Relaxed point defects in Cr3Si4 (I4/mmm)

Each is one defect in a periodic cell, named by the atoms that it adds and removes. Nearby atoms may have rearranged, and its site needn't be the most stable one. Unless it was free, the lattice is the bulk crystal's, which may come from another functional.

Al in place of one Si atom (AlCr30Si39), relaxed in r2SCAN:
70
Lattice="-3.0233 -9.0699 0 -9.0699 3.0233 0 -4.5349 -1.5116 -8.8739" pbc="T T T"
Cr -10.607 -4.56 -8.843
Cr -7.534 -4.561 -8.844
Cr -10.606 -1.487 -8.844
Cr -7.534 -1.487 -8.844
Si -9.071 -9.065 -7.652
Si -15.114 -6.044 -7.656
Si -12.094 -6.048 -7.651
Si -6.044 -6.048 -7.651
Si -9.07 -3.024 -7.66
Si -12.093 -0.001 -7.652
Si -9.071 -6.05 -7.648
Si -12.096 -3.024 -7.648
Si -6.044 -3.026 -7.649
Si -9.07 0.004 -7.648
Si -13.605 -7.558 -6.307
Si -10.582 -7.557 -6.302
Si -7.556 -7.557 -6.307
Si -13.603 -4.536 -6.304
Si -10.583 -4.537 -6.308
Si -7.558 -4.537 -6.309
Si -4.534 -4.537 -6.306
Si -10.582 -1.512 -6.309
Si -7.558 -1.511 -6.312
Si -4.534 -1.51 -6.32
Cr -6.046 -9.068 -5.161
Cr -12.095 -6.048 -5.151
Cr -6.044 -6.049 -5.151
Cr -9.07 -3.024 -5.157
Cr -6.045 -3.024 -5.157
Cr -12.094 0.002 -5.159
Cr -6.045 0.004 -5.159
Cr -9.07 -6.048 -5.149
Cr -12.094 -3.024 -5.149
Cr -9.071 0.002 -5.15
Cr -4.535 -1.512 -3.776
Cr -10.584 -7.557 -3.718
Cr -7.558 -7.553 -3.725
Cr -4.534 -7.556 -3.718
Cr -10.582 -4.535 -3.72
Cr -7.559 -4.538 -3.721
Cr -4.536 -4.541 -3.725
Cr -10.58 -1.513 -3.721
Cr -7.563 -1.511 -3.728
Cr -10.576 1.512 -3.725
Si -9.068 -6.051 -2.563
Si -12.098 -6.048 -2.563
Si -6.047 -6.046 -2.56
Si -12.095 -3.019 -2.563
Si -9.065 -3.021 -2.566
Si -6.051 -3.027 -2.586
Si -3.02 -3.027 -2.586
Si -9.07 0 -2.56
Si -6.05 0.003 -2.585
Si -3.02 0.004 -2.585
Si -7.558 -7.585 -1.215
Si -4.534 -7.554 -1.219
Si -10.581 -4.534 -1.223
Si -7.56 -4.538 -1.219
Si -4.536 -4.508 -1.215
Si -10.577 -1.513 -1.219
Si -7.532 -1.512 -1.215
Al -4.535 -1.512 -1.239
Si -1.538 -1.512 -1.215
Si -7.562 1.513 -1.219
Cr -12.091 -6.046 0
Cr -9.07 -6.044 -0.001
Cr -6.047 -6.046 -0.001
Cr -3.023 -6.048 -0.001
Cr -9.071 -3.023 -0.001
Cr -9.07 -0.001 -0.002
